Relaxed structures from a DFT study of C on Te's site in free-standing monolayer 2H-MoTe2

They can include metastable forms and reference structures, such as a clean host or a free molecule. Learned potentials proposed many of the starting structures, and made any amorphous part.

A slab (CMo36Te71, charge +2), relaxed in r2SCAN+rVV10:
108
Lattice="21.2375 0 0 -10.6187 18.3922 0 0 0 20" pbc="T T F"
Te 0 2.045 8.022
Te 3.555 2.047 8.277
Te 17.682 2.047 8.279
Te -1.783 5.139 8.272
Te 1.782 5.138 8.272
Te 5.316 5.112 8.341
Te 15.92 5.111 8.342
Te 0 8.198 8.32
Te -7.074 14.298 8.35
Te 10.618 14.296 8.339
Te -8.83 17.353 8.281
Te -5.293 17.361 8.327
Te 5.292 17.361 8.328
Te 8.83 17.354 8.282
Te 7.089 2.048 8.355
Te 10.618 2.044 8.372
Te 14.148 2.048 8.355
Te 8.851 5.113 8.374
Te 12.387 5.112 8.374
Te -3.543 8.191 8.351
Te 3.543 8.191 8.352
Te 7.086 8.18 8.372
Te 10.618 8.172 8.378
Te 14.152 8.18 8.372
Te -5.313 11.239 8.37
Te 5.312 11.239 8.37
Te 8.845 11.239 8.373
Te 12.391 11.239 8.373
Te -1.774 11.251 8.361
Te 1.774 11.251 8.361
Te -3.534 14.307 8.365
Te 0 14.307 8.364
Te 3.533 14.307 8.365
Te 7.074 14.298 8.35
Te -1.768 17.375 8.363
Te 1.767 17.375 8.364
Mo 0.001 0.106 9.995
Mo -1.667 3.023 9.99
Mo 1.666 3.022 9.989
Mo 3.536 0.014 10.089
Mo 7.064 0.005 10.149
Mo 14.172 0.006 10.15
Mo 17.701 0.013 10.091
Mo 5.276 3.052 10.12
Mo 15.961 3.052 10.121
Mo -3.525 6.117 10.116
Mo 0 6.12 10.08
Mo 3.523 6.118 10.115
Mo -1.757 9.196 10.145
Mo 1.756 9.195 10.145
Mo -5.316 15.334 10.148
Mo 5.317 15.333 10.149
Mo -8.859 15.35 10.119
Mo 8.857 15.352 10.12
Mo 8.847 3.068 10.168
Mo 12.389 3.067 10.169
Mo 7.069 6.132 10.162
Mo 10.619 6.128 10.177
Mo 14.168 6.132 10.162
Mo -5.307 9.191 10.166
Mo 5.308 9.191 10.166
Mo 8.854 9.2 10.176
Mo 12.382 9.199 10.176
Mo -7.077 12.274 10.166
Mo -3.547 12.265 10.165
Mo 0 12.26 10.162
Mo 3.545 12.266 10.165
Mo 7.076 12.274 10.167
Mo 10.619 12.268 10.162
Mo -1.764 15.335 10.164
Mo 1.763 15.334 10.164
Mo 0 18.39 10.167
C -0.002 2.026 10.628
Te 7.04 2.049 11.943
Te 14.197 2.05 11.944
Te 3.411 2.054 11.866
Te 17.826 2.053 11.867
Te -1.717 5.017 11.862
Te 1.716 5.015 11.862
Te 5.273 5.091 11.931
Te 15.963 5.091 11.931
Te -3.517 8.146 11.939
Te 0 8.13 11.927
Te 3.517 8.146 11.939
Te -7.101 14.34 11.945
Te 7.101 14.34 11.946
Te 10.618 14.341 11.935
Te -5.348 17.392 11.931
Te 5.346 17.392 11.932
Te -8.905 17.467 11.865
Te 8.907 17.469 11.866
Te 10.618 2.042 11.967
Te 8.836 5.109 11.969
Te 12.401 5.108 11.969
Te 7.073 8.171 11.968
Te 10.618 8.173 11.978
Te 14.164 8.171 11.968
Te -5.311 11.239 11.965
Te -1.771 11.231 11.956
Te 1.771 11.231 11.956
Te 5.309 11.239 11.965
Te 8.848 11.254 11.967
Te 12.389 11.254 11.966
Te -3.548 14.317 11.955
Te -0.001 14.304 11.964
Te 3.547 14.317 11.956
Te -1.785 17.381 11.958
Te 1.784 17.38 11.958

A slab (CMo36Te71, charge +2, net moment 2 μB), relaxed in r2SCAN+rVV10:
108
Lattice="21.2375 0 0 -10.6187 18.3922 0 0 0 20" pbc="T T F"
Te -0.001 2.056 8.038
Te -1.785 5.141 8.245
Te 1.787 5.143 8.24
Te 7.088 2.047 8.34
Te 14.15 2.047 8.338
Te 3.555 2.054 8.287
Te 17.682 2.051 8.286
Te 5.316 5.117 8.326
Te 15.923 5.115 8.331
Te -3.551 8.184 8.333
Te -0.001 8.192 8.32
Te 3.552 8.185 8.335
Te -1.77 11.247 8.343
Te 1.771 11.247 8.342
Te -7.072 14.294 8.338
Te -3.538 14.303 8.345
Te 0 14.31 8.348
Te 3.538 14.303 8.344
Te 7.073 14.292 8.34
Te 10.618 14.291 8.312
Te -8.833 17.344 8.258
Te 8.83 17.342 8.252
Te -5.292 17.367 8.307
Te 5.291 17.366 8.311
Te 10.619 2.05 8.355
Te 8.855 5.107 8.361
Te 12.385 5.106 8.362
Te 7.085 8.173 8.355
Te 10.62 8.171 8.358
Te 14.156 8.173 8.355
Te -5.311 11.239 8.35
Te 5.31 11.239 8.351
Te 8.851 11.23 8.352
Te 12.388 11.23 8.353
Te -1.767 17.375 8.354
Te 1.767 17.374 8.356
Mo -0.006 0.073 9.983
Mo -1.672 3.063 9.988
Mo 1.669 3.07 9.989
Mo 7.06 0.005 10.136
Mo 14.175 0.01 10.137
Mo 5.292 3.07 10.113
Mo 15.946 3.063 10.114
Mo -3.514 6.114 10.106
Mo 0.005 6.092 10.065
Mo 3.517 6.109 10.104
Mo 7.072 6.125 10.148
Mo 14.165 6.128 10.149
Mo -5.307 9.194 10.148
Mo -1.778 9.191 10.129
Mo 1.775 9.192 10.129
Mo 5.312 9.194 10.148
Mo -3.541 12.261 10.146
Mo 0.002 12.265 10.144
Mo 3.538 12.263 10.146
Mo 7.085 12.257 10.146
Mo 10.619 12.274 10.14
Mo 14.154 12.261 10.146
Mo -5.313 15.347 10.13
Mo -1.774 15.326 10.147
Mo 1.774 15.322 10.147
Mo 5.311 15.343 10.131
Mo 8.868 15.35 10.099
Mo 12.371 15.345 10.1
Mo -7.094 18.386 10.077
Mo 7.099 18.383 10.076
Mo 10.618 0.014 10.153
Mo 8.843 3.06 10.155
Mo 12.396 3.057 10.156
Mo 10.619 6.136 10.162
Mo 8.852 9.192 10.157
Mo 12.388 9.19 10.157
C 0.007 1.996 10.549
Te 17.817 2.05 11.84
Te 3.421 2.054 11.84
Te 7.042 2.046 11.935
Te 14.195 2.047 11.939
Te -1.714 5.026 11.868
Te 1.718 5.028 11.874
Te 5.277 5.1 11.925
Te 15.961 5.099 11.923
Te -3.526 8.147 11.928
Te 0 8.127 11.895
Te 3.527 8.146 11.924
Te -5.31 11.242 11.946
Te -1.767 11.229 11.937
Te 1.768 11.228 11.938
Te 5.31 11.241 11.945
Te 8.855 11.247 11.948
Te 12.385 11.247 11.946
Te -7.1 14.334 11.919
Te -3.554 14.312 11.938
Te -0.001 14.306 11.946
Te 3.553 14.311 11.941
Te 7.101 14.333 11.917
Te 10.618 14.335 11.92
Te -5.347 17.391 11.921
Te -1.783 17.378 11.938
Te 1.783 17.376 11.937
Te 5.347 17.392 11.919
Te -8.91 17.451 11.858
Te 8.908 17.45 11.863
Te 10.618 2.047 11.958
Te 8.841 5.105 11.952
Te 12.398 5.104 11.952
Te 7.074 8.168 11.951
Te 10.62 8.175 11.962
Te 14.167 8.169 11.952

A slab (CMo36Te71, charge +1, net moment 1 μB), relaxed in r2SCAN+rVV10:
108
Lattice="21.2375 0 0 -10.6187 18.3922 0 0 0 20" pbc="T T F"
Te 0 2.043 8.022
Te 3.557 2.043 8.289
Te 17.679 2.043 8.287
Te -1.78 5.132 8.285
Te 1.779 5.134 8.286
Te 5.315 5.111 8.347
Te 15.922 5.111 8.347
Te 0 8.197 8.33
Te 10.619 14.298 8.347
Te -8.834 17.354 8.29
Te -5.291 17.359 8.334
Te 5.29 17.359 8.332
Te 8.831 17.352 8.289
Te 7.089 2.045 8.359
Te 10.619 2.045 8.379
Te 14.147 2.044 8.358
Te 8.85 5.111 8.379
Te 12.386 5.112 8.378
Te -3.544 8.188 8.358
Te 3.543 8.189 8.358
Te 7.082 8.178 8.379
Te 10.619 8.173 8.386
Te 14.154 8.177 8.378
Te -5.312 11.239 8.378
Te -1.774 11.248 8.369
Te 1.772 11.248 8.37
Te 5.311 11.239 8.377
Te 8.846 11.238 8.381
Te 12.39 11.239 8.38
Te -7.074 14.297 8.358
Te -3.535 14.304 8.371
Te -0.001 14.305 8.373
Te 3.533 14.303 8.371
Te 7.071 14.296 8.358
Te -1.767 17.371 8.37
Te 1.765 17.371 8.37
Mo -0.002 0.115 9.999
Mo -1.665 3.01 9.997
Mo 1.664 3.011 9.998
Mo 3.535 0.007 10.094
Mo 17.7 0.008 10.093
Mo 5.283 3.055 10.125
Mo 15.953 3.055 10.124
Mo -3.523 6.117 10.122
Mo -0.002 6.124 10.09
Mo 3.525 6.117 10.122
Mo 8.855 15.348 10.124
Mo -8.856 15.351 10.126
Mo 7.068 0.003 10.154
Mo 10.617 -0.001 10.171
Mo 14.169 0.001 10.153
Mo 8.844 3.066 10.171
Mo 12.393 3.067 10.171
Mo 7.069 6.129 10.166
Mo 10.618 6.128 10.18
Mo 14.167 6.128 10.166
Mo -5.307 9.19 10.171
Mo -1.761 9.192 10.152
Mo 1.761 9.193 10.152
Mo 5.305 9.191 10.171
Mo 8.851 9.197 10.18
Mo 12.387 9.199 10.18
Mo -7.079 12.27 10.172
Mo -3.543 12.264 10.171
Mo -0.002 12.26 10.168
Mo 3.543 12.262 10.171
Mo 7.078 12.271 10.172
Mo 10.618 12.271 10.167
Mo -5.316 15.333 10.154
Mo -1.768 15.33 10.169
Mo 1.767 15.331 10.169
Mo 5.313 15.334 10.153
C 0.001 2.036 10.648
Te 3.418 2.049 11.868
Te 7.041 2.047 11.947
Te 14.195 2.046 11.946
Te 17.818 2.049 11.867
Te -1.716 5.01 11.865
Te 1.716 5.013 11.864
Te 5.275 5.09 11.935
Te 15.962 5.09 11.934
Te -3.52 8.144 11.944
Te 0 8.133 11.933
Te 3.518 8.144 11.945
Te -7.1 14.338 11.949
Te 7.097 14.339 11.948
Te 10.618 14.343 11.938
Te -5.345 17.391 11.934
Te 5.344 17.391 11.933
Te -8.909 17.47 11.866
Te 8.906 17.467 11.865
Te 10.619 2.044 11.967
Te 8.836 5.106 11.97
Te 12.4 5.107 11.97
Te 7.071 8.169 11.97
Te 10.619 8.173 11.978
Te 14.165 8.168 11.97
Te -5.31 11.239 11.968
Te -1.771 11.228 11.96
Te 1.769 11.229 11.959
Te 5.31 11.239 11.968
Te 8.849 11.252 11.969
Te 12.387 11.253 11.97
Te -3.55 14.315 11.96
Te 0 14.305 11.966
Te 3.548 14.314 11.959
Te -1.784 17.378 11.96
Te 1.782 17.379 11.96

A slab (CMo36Te71), relaxed in r2SCAN+rVV10:
108
Lattice="21.2375 0 0 -10.6187 18.3922 0 0 0 20" pbc="T T F"
Te -0.001 2.043 8.018
Te 3.563 2.04 8.293
Te 17.673 2.04 8.293
Te -1.779 5.131 8.294
Te 1.777 5.132 8.293
Te -0.001 8.2 8.337
Te -8.833 17.352 8.293
Te -5.288 17.358 8.337
Te 5.287 17.358 8.337
Te 8.833 17.352 8.293
Te 7.092 2.042 8.365
Te 10.618 2.046 8.386
Te 14.145 2.042 8.364
Te 5.315 5.113 8.352
Te 8.851 5.111 8.387
Te 12.385 5.111 8.388
Te 15.921 5.113 8.352
Te -3.545 8.187 8.365
Te 3.544 8.187 8.365
Te 7.081 8.177 8.388
Te 10.618 8.175 8.396
Te 14.155 8.177 8.388
Te -5.312 11.239 8.387
Te -1.772 11.246 8.379
Te 1.771 11.247 8.379
Te 5.31 11.239 8.387
Te 8.848 11.237 8.387
Te 12.388 11.237 8.388
Te -7.071 14.295 8.365
Te -3.535 14.3 8.379
Te -0.001 14.305 8.382
Te 3.534 14.3 8.378
Te 7.071 14.295 8.365
Te 10.618 14.298 8.352
Te -1.764 17.368 8.378
Te 1.762 17.368 8.378
Mo 0 0.124 9.999
Mo -1.663 3.002 9.999
Mo 1.661 3.003 9.999
Mo 3.537 0.002 10.095
Mo 17.7 0.002 10.095
Mo 5.288 3.06 10.127
Mo 15.949 3.06 10.128
Mo -3.525 6.115 10.128
Mo 0 6.128 10.095
Mo 3.523 6.115 10.128
Mo -8.854 15.349 10.128
Mo 8.854 15.349 10.128
Mo 7.071 -0.001 10.157
Mo 10.618 0.001 10.177
Mo 14.166 -0.001 10.157
Mo 8.842 3.065 10.177
Mo 12.395 3.064 10.177
Mo 7.069 6.126 10.172
Mo 10.617 6.13 10.187
Mo 14.167 6.126 10.173
Mo -5.305 9.191 10.178
Mo -1.765 9.189 10.158
Mo 1.764 9.189 10.158
Mo 5.304 9.191 10.177
Mo 8.847 9.198 10.187
Mo 12.389 9.197 10.188
Mo -7.082 12.269 10.178
Mo -3.541 12.261 10.178
Mo -0.001 12.261 10.176
Mo 3.54 12.262 10.177
Mo 7.081 12.268 10.177
Mo 10.618 12.272 10.172
Mo -5.313 15.334 10.158
Mo -1.771 15.327 10.175
Mo 1.77 15.327 10.175
Mo 5.312 15.335 10.157
C -0.001 2.043 10.66
Te 3.424 2.047 11.863
Te 7.04 2.044 11.949
Te 14.196 2.043 11.949
Te 17.812 2.046 11.864
Te -1.715 5.007 11.864
Te 1.714 5.007 11.864
Te 5.274 5.089 11.939
Te 15.962 5.089 11.94
Te -3.521 8.141 11.95
Te 0 8.134 11.936
Te 3.52 8.141 11.949
Te -7.099 14.339 11.95
Te 7.097 14.339 11.949
Te 10.618 14.346 11.939
Te -5.344 17.391 11.935
Te 5.343 17.39 11.935
Te -8.909 17.47 11.864
Te 8.908 17.47 11.864
Te 10.618 2.045 11.971
Te 8.836 5.105 11.974
Te 12.399 5.105 11.974
Te 7.069 8.167 11.973
Te 10.618 8.174 11.982
Te 14.167 8.166 11.975
Te -5.311 11.24 11.972
Te -1.769 11.226 11.965
Te 1.768 11.227 11.964
Te 5.31 11.24 11.971
Te 8.851 11.253 11.974
Te 12.385 11.252 11.974
Te -3.551 14.313 11.964
Te 0 14.305 11.97
Te 3.55 14.313 11.964
Te -1.782 17.377 11.964
Te 1.781 17.377 11.963

A slab (CMo36Te71), relaxed in r2SCAN+rVV10:
108
Lattice="21.2375 0 0 -10.6187 18.3922 0 0 0 20" pbc="T T F"
Te 0.001 2.043 8.014
Te 3.565 2.039 8.291
Te 17.674 2.04 8.291
Te -1.778 5.132 8.291
Te 1.779 5.131 8.291
Te 5.318 5.114 8.348
Te 15.921 5.115 8.349
Te 0 8.2 8.333
Te -8.832 17.352 8.293
Te -5.286 17.357 8.335
Te 5.289 17.358 8.334
Te 8.834 17.352 8.293
Te 7.094 2.043 8.363
Te 10.62 2.048 8.383
Te 14.146 2.043 8.363
Te 8.854 5.112 8.387
Te 12.386 5.113 8.389
Te -3.545 8.188 8.365
Te 3.546 8.187 8.362
Te 7.084 8.178 8.389
Te 10.62 8.177 8.396
Te 14.156 8.178 8.39
Te -5.311 11.24 8.387
Te -1.771 11.247 8.378
Te 1.772 11.247 8.376
Te 5.314 11.24 8.384
Te 8.851 11.238 8.39
Te 12.39 11.238 8.392
Te -7.07 14.295 8.367
Te -3.534 14.3 8.379
Te 0.001 14.305 8.378
Te 3.536 14.301 8.377
Te 7.073 14.295 8.365
Te 10.621 14.298 8.353
Te -1.762 17.369 8.376
Te 1.764 17.369 8.376
Mo 0.001 0.125 9.997
Mo -1.661 3.003 9.996
Mo 1.663 3.002 9.996
Mo 3.54 0.002 10.093
Mo 17.7 0.002 10.093
Mo 5.289 3.062 10.125
Mo 15.95 3.062 10.125
Mo -3.525 6.115 10.126
Mo 0 6.129 10.092
Mo 3.526 6.115 10.124
Mo -8.854 15.349 10.129
Mo 8.857 15.349 10.128
Mo 7.071 -0.001 10.155
Mo 10.62 0.004 10.174
Mo 14.169 -0.001 10.155
Mo 8.845 3.065 10.175
Mo 12.394 3.064 10.176
Mo 7.069 6.125 10.171
Mo 10.619 6.133 10.188
Mo 14.17 6.126 10.173
Mo -5.304 9.194 10.179
Mo -1.762 9.189 10.156
Mo 1.764 9.189 10.154
Mo 5.305 9.194 10.176
Mo 8.85 9.198 10.189
Mo 12.389 9.197 10.191
Mo -7.078 12.269 10.18
Mo -3.541 12.26 10.177
Mo 0.001 12.263 10.173
Mo 3.544 12.261 10.175
Mo 7.081 12.268 10.178
Mo 10.62 12.276 10.176
Mo -5.312 15.337 10.158
Mo -1.767 15.327 10.174
Mo 1.77 15.327 10.173
Mo 5.314 15.337 10.156
C 0 2.043 10.658
Te 3.425 2.048 11.861
Te 7.042 2.044 11.946
Te 14.198 2.044 11.946
Te 17.814 2.047 11.861
Te -1.713 5.008 11.86
Te 1.715 5.008 11.859
Te 5.274 5.089 11.938
Te 15.965 5.089 11.94
Te -3.518 8.141 11.948
Te 0.002 8.134 11.934
Te 3.52 8.141 11.946
Te 7.098 14.34 11.948
Te 10.62 14.348 11.942
Te -5.342 17.392 11.936
Te 5.344 17.391 11.935
Te -8.907 17.472 11.863
Te 8.909 17.471 11.862
Te 10.62 2.045 11.971
Te 8.837 5.105 11.973
Te 12.401 5.105 11.973
Te 7.069 8.167 11.972
Te 10.619 8.175 11.986
Te 14.17 8.166 11.975
Te -5.308 11.24 11.975
Te -1.767 11.226 11.962
Te 1.77 11.226 11.96
Te 5.31 11.24 11.972
Te 8.851 11.254 11.975
Te 12.387 11.254 11.976
Te -7.096 14.34 11.951
Te -3.548 14.314 11.963
Te 0.002 14.306 11.969
Te 3.551 14.313 11.961
Te -1.78 17.377 11.961
Te 1.783 17.377 11.96

A slab (CMo36Te71), relaxed in HSE06:
108
Lattice="21.0747 0 0 -10.5374 18.2512 0 0 0 20" pbc="T T F"
Te 0 2.027 8.038
Te 3.541 2.024 8.278
Te 17.534 2.023 8.279
Te -1.767 5.096 8.279
Te 1.767 5.097 8.279
Te 5.278 5.075 8.343
Te 15.797 5.075 8.342
Te 0 8.138 8.328
Te 10.537 14.185 8.347
Te -8.764 17.214 8.281
Te -5.247 17.224 8.328
Te 5.247 17.224 8.328
Te 8.763 17.214 8.281
Te 7.039 2.027 8.354
Te 10.537 2.031 8.376
Te 14.036 2.027 8.354
Te 8.785 5.073 8.379
Te 12.289 5.073 8.379
Te -3.519 8.125 8.355
Te 3.519 8.125 8.356
Te 7.029 8.115 8.381
Te 10.537 8.113 8.39
Te 14.046 8.115 8.381
Te 8.781 11.15 8.383
Te 12.294 11.15 8.382
Te -5.272 11.153 8.38
Te -1.758 11.161 8.369
Te 1.758 11.161 8.369
Te 5.271 11.153 8.38
Te -7.018 14.183 8.357
Te -3.508 14.19 8.369
Te 0 14.195 8.372
Te 3.507 14.19 8.369
Te 7.017 14.183 8.357
Te -1.749 17.234 8.367
Te 1.749 17.234 8.367
Mo 0 0.105 9.982
Mo -1.666 2.989 9.98
Mo 1.666 2.99 9.98
Mo 3.508 0.003 10.077
Mo 7.018 -0.001 10.139
Mo 14.057 -0.001 10.139
Mo 17.567 0.003 10.077
Mo 5.247 3.036 10.109
Mo 15.827 3.036 10.109
Mo -3.497 6.068 10.11
Mo 0 6.078 10.076
Mo 3.497 6.069 10.11
Mo -1.752 9.12 10.141
Mo 1.752 9.12 10.141
Mo -8.786 15.231 10.113
Mo -5.272 15.216 10.141
Mo 5.272 15.216 10.141
Mo 8.786 15.231 10.113
Mo 10.537 0.001 10.159
Mo 8.775 3.041 10.16
Mo 12.3 3.041 10.16
Mo 7.018 6.079 10.157
Mo 10.537 6.082 10.173
Mo 14.057 6.079 10.156
Mo -5.265 9.121 10.162
Mo 5.265 9.121 10.163
Mo 8.78 9.126 10.175
Mo 12.295 9.126 10.175
Mo -7.027 12.174 10.164
Mo -3.514 12.167 10.162
Mo 0 12.167 10.159
Mo 3.514 12.167 10.162
Mo 7.027 12.173 10.164
Mo 10.537 12.176 10.16
Mo -1.757 15.21 10.158
Mo 1.757 15.21 10.158
C 0 2.029 10.615
Te 3.402 2.031 11.841
Te 17.673 2.031 11.841
Te -1.703 4.973 11.841
Te 1.704 4.973 11.841
Te -8.838 17.333 11.843
Te 8.838 17.333 11.843
Te 6.987 2.028 11.923
Te 10.537 2.029 11.946
Te 14.088 2.028 11.923
Te 5.235 5.05 11.914
Te 15.84 5.05 11.914
Te -3.493 8.078 11.925
Te 0 8.072 11.909
Te 3.493 8.078 11.926
Te -1.755 11.14 11.941
Te 1.755 11.14 11.941
Te -5.269 11.153 11.95
Te -7.044 14.229 11.927
Te -3.523 14.203 11.94
Te 0 14.196 11.946
Te 3.523 14.204 11.941
Te 7.043 14.229 11.927
Te 10.537 14.235 11.918
Te -1.768 17.243 11.939
Te 1.768 17.243 11.939
Te -5.302 17.258 11.909
Te 5.302 17.258 11.909
Te 8.77 5.065 11.951
Te 12.305 5.065 11.951
Te 7.015 8.103 11.953
Te 10.537 8.111 11.962
Te 14.06 8.103 11.953
Te 5.269 11.153 11.95
Te 8.783 11.166 11.955
Te 12.292 11.166 11.955

A slab (CMo36Te71, charge -1, net moment 1 μB), relaxed in r2SCAN+rVV10:
108
Lattice="21.2375 0 0 -10.6187 18.3922 0 0 0 20" pbc="T T F"
Te 0.001 2.047 7.989
Te 3.543 2.047 8.344
Te 17.696 2.048 8.343
Te -1.772 5.111 8.345
Te 1.775 5.113 8.344
Te -8.849 17.367 8.342
Te 8.852 17.368 8.343
Te 7.083 2.041 8.403
Te 10.62 2.045 8.419
Te 14.156 2.041 8.402
Te 5.313 5.111 8.386
Te 8.85 5.107 8.423
Te 12.389 5.108 8.423
Te 15.927 5.111 8.385
Te -3.537 8.18 8.403
Te 0.001 8.187 8.374
Te 3.539 8.18 8.404
Te 7.078 8.176 8.423
Te 10.62 8.174 8.425
Te 14.162 8.176 8.422
Te -5.307 11.24 8.417
Te -1.768 11.244 8.414
Te 1.771 11.244 8.415
Te 5.309 11.24 8.418
Te 8.847 11.24 8.42
Te 12.392 11.24 8.421
Te -7.072 14.304 8.398
Te -3.535 14.304 8.413
Te 0.001 14.306 8.413
Te 3.537 14.304 8.414
Te 7.074 14.304 8.398
Te 10.62 14.302 8.38
Te -5.298 17.366 8.371
Te -1.766 17.37 8.413
Te 1.768 17.37 8.413
Te 5.3 17.366 8.371
Mo 0.002 0.202 10.047
Mo -1.597 2.967 10.049
Mo 1.598 2.969 10.048
Mo 3.538 0.002 10.136
Mo 17.701 0.003 10.136
Mo 0.001 6.13 10.138
Mo 10.62 0.003 10.21
Mo 5.295 3.073 10.169
Mo 8.844 3.059 10.21
Mo 12.396 3.059 10.21
Mo 15.945 3.073 10.168
Mo 3.539 6.116 10.17
Mo 7.068 6.124 10.206
Mo 10.619 6.131 10.218
Mo 14.172 6.125 10.206
Mo 17.7 6.115 10.169
Mo -5.3 9.195 10.209
Mo -1.757 9.188 10.194
Mo 1.76 9.188 10.195
Mo 5.301 9.195 10.21
Mo 8.849 9.198 10.216
Mo 12.391 9.197 10.216
Mo -7.075 12.271 10.207
Mo -3.54 12.261 10.209
Mo 0.001 12.265 10.208
Mo 3.542 12.262 10.21
Mo 7.077 12.271 10.208
Mo 10.619 12.276 10.202
Mo -5.312 15.342 10.191
Mo -1.767 15.327 10.207
Mo 1.769 15.327 10.208
Mo 5.315 15.342 10.191
Mo 8.863 15.335 10.164
Mo 12.377 15.335 10.164
Mo -3.552 18.388 10.193
Mo 3.554 18.388 10.193
C 0.001 2.045 10.866
Te 3.414 2.055 11.9
Te 17.825 2.055 11.901
Te -1.716 4.995 11.902
Te 1.717 4.996 11.902
Te -8.921 17.471 11.899
Te 8.923 17.472 11.897
Te 7.04 2.042 11.983
Te 10.62 2.043 12.004
Te 14.2 2.042 11.983
Te 5.278 5.091 11.984
Te 8.838 5.104 12.003
Te 12.401 5.104 12.002
Te 15.961 5.091 11.983
Te -3.517 8.142 11.984
Te 0.001 8.129 11.978
Te 3.519 8.142 11.985
Te 7.069 8.169 12.002
Te 10.62 8.176 12.011
Te 14.17 8.169 12.002
Te -5.308 11.242 12.003
Te -1.767 11.228 11.995
Te 1.769 11.228 11.996
Te 5.31 11.242 12.004
Te 8.851 11.255 12
Te 12.389 11.254 11.999
Te -7.097 14.341 11.981
Te -3.55 14.315 11.993
Te 0.001 14.307 12.004
Te 3.552 14.315 11.994
Te 7.099 14.341 11.982
Te 10.62 14.342 11.979
Te -5.349 17.394 11.975
Te -1.782 17.376 11.995
Te 1.784 17.376 11.995
Te 5.352 17.394 11.975

A slab (CMo36Te71, charge -1, net moment 1 μB), relaxed in HSE06:
108
Lattice="21.0747 0 0 -10.5374 18.2512 0 0 0 20" pbc="T T F"
Te 0 2.029 8.005
Te 3.515 2.029 8.346
Te 17.559 2.028 8.346
Te -1.759 5.072 8.345
Te 1.758 5.072 8.345
Te -8.782 17.234 8.349
Te 8.781 17.234 8.349
Te 7.027 2.024 8.402
Te 10.537 2.028 8.415
Te 14.048 2.024 8.402
Te 5.272 5.072 8.381
Te 8.782 5.068 8.42
Te 12.293 5.068 8.42
Te 15.802 5.072 8.381
Te -3.511 8.116 8.402
Te 0 8.125 8.37
Te 3.511 8.116 8.401
Te 7.024 8.113 8.42
Te 10.537 8.112 8.422
Te 14.051 8.114 8.42
Te -5.269 11.154 8.416
Te -1.756 11.158 8.413
Te 1.756 11.158 8.413
Te 5.269 11.154 8.416
Te 8.779 11.154 8.422
Te 12.296 11.154 8.422
Te -7.021 14.195 8.403
Te -3.51 14.194 8.414
Te 0 14.196 8.412
Te 3.51 14.194 8.414
Te 7.021 14.195 8.403
Te 10.537 14.191 8.384
Te -5.258 17.231 8.372
Te -1.753 17.235 8.413
Te 1.753 17.235 8.413
Te 5.258 17.231 8.372
Mo 0 0.2 10.047
Mo -1.588 2.945 10.043
Mo 1.587 2.945 10.043
Mo 3.514 0 10.133
Mo 17.56 0 10.133
Mo 0 6.086 10.131
Mo 10.537 0.003 10.201
Mo 8.777 3.036 10.2
Mo 12.298 3.036 10.2
Mo 5.253 3.053 10.16
Mo 15.822 3.053 10.161
Mo 3.514 6.066 10.16
Mo 7.013 6.077 10.195
Mo 10.537 6.084 10.207
Mo 14.062 6.077 10.195
Mo 17.561 6.066 10.16
Mo -5.261 9.125 10.2
Mo -1.745 9.117 10.185
Mo 1.745 9.117 10.184
Mo 5.261 9.125 10.2
Mo 8.781 9.125 10.208
Mo 12.293 9.125 10.208
Mo -7.021 12.174 10.202
Mo -3.515 12.166 10.201
Mo 0 12.171 10.2
Mo 3.515 12.166 10.201
Mo 7.021 12.174 10.202
Mo 10.537 12.181 10.198
Mo -5.272 15.224 10.187
Mo -1.753 15.208 10.2
Mo 1.753 15.208 10.2
Mo 5.272 15.224 10.186
Mo 8.797 15.215 10.163
Mo 12.278 15.215 10.163
Mo -3.526 18.246 10.185
Mo 3.526 18.246 10.186
C 0 2.028 10.867
Te 3.391 2.04 11.888
Te 17.683 2.039 11.888
Te -1.705 4.96 11.887
Te 1.705 4.96 11.887
Te -8.851 17.336 11.889
Te 8.85 17.336 11.889
Te 6.985 2.027 11.966
Te 10.537 2.028 11.988
Te 14.09 2.027 11.966
Te 5.239 5.053 11.968
Te 8.77 5.064 11.985
Te 12.304 5.064 11.985
Te 15.835 5.053 11.968
Te -3.491 8.078 11.966
Te 0 8.069 11.962
Te 3.491 8.078 11.966
Te 7.014 8.104 11.985
Te 10.537 8.111 11.995
Te 14.06 8.105 11.985
Te -1.754 11.14 11.979
Te 1.754 11.14 11.979
Te -5.268 11.153 11.989
Te 5.268 11.153 11.989
Te 8.781 11.165 11.986
Te 12.293 11.165 11.986
Te -7.043 14.229 11.969
Te -3.523 14.204 11.979
Te 0 14.195 11.989
Te 3.523 14.203 11.979
Te 7.043 14.229 11.969
Te 10.537 14.228 11.971
Te -1.768 17.242 11.979
Te 1.768 17.242 11.979
Te -5.306 17.259 11.964
Te 5.306 17.259 11.964
